TiPd2Cu4 (C2/m)

This crystal was modelled from TiPd2Au4 (C2/m; itself a constructed crystal) by replacing Au by Cu.

How was it computed?
We optimised the atoms and lattice with plane-wave r2SCAN in VASP, keeping the symmetry. For comparison we relaxed it with the machine-learned potential PET-MAD-S 1.6 and BEEF-vdW (VASP).

Computing times, on virtual CPUs of a shared Intel Xeon server
Method | k-points | One run
r2SCAN (VASP) | 11×11×6 | 4.9 min on 12 CPUs
BEEF-vdW (VASP) | 11×11×6 | 2.6 min on 6 CPUs
PET-MAD-S 1.6 | n/a | under 1 s on 1 CPU
One run is the wall time to compute the 7-atom cell from scratch, at fixed geometry with those k-points, plus any analysis of its bands, orbitals and charges, which differs between methods.

BEEF-vdW is a GGA with nonlocal correlation for dispersion forces, fitted with surface chemistry in mind. The density of states is a broadened average over interpolated bands, and can be 20% or more from the value at the Fermi level itself.

What does the calculation predict?
Method | Formation energy (eV/atom) | Volume per atom (Å³) | Bulk modulus (GPa) | Density of states at E_F (states/eV per atom)
r2SCAN | −0.261 | 13.12 | n/a | 0.39
PET-MAD-S 1.6 | −0.267 | 13.13 | 144 | n/a
BEEF-vdW | −0.236 | 13.82 | n/a | 0.44

It has no band gap in r2SCAN, and the states at the Fermi level are mainly Ti d, Pd d and Cu d. The force field EAM has no result, as it relaxes the crystal to another structure.

What is known of its stability?
At 0 K, PET-MAD-S 1.6 finds no imaginary vibration in a supercell of 56 atoms.

Where are the atoms?
The crystal is monoclinic (C2/m). Its primitive cell in extended XYZ format, in Å:
7
Lattice="4.3644 -1.7634 0.0165 4.3644 1.7634 0.0165 -0.766 0 5.9651" pbc="T T T"
Ti 0 0 0
Pd 3.568 0 1.716
Pd 4.395 0 4.282
Cu 1.033 0 2.515
Cu 6.93 0 3.483
Cu 1.804 0 5.13
Cu 6.159 0 0.868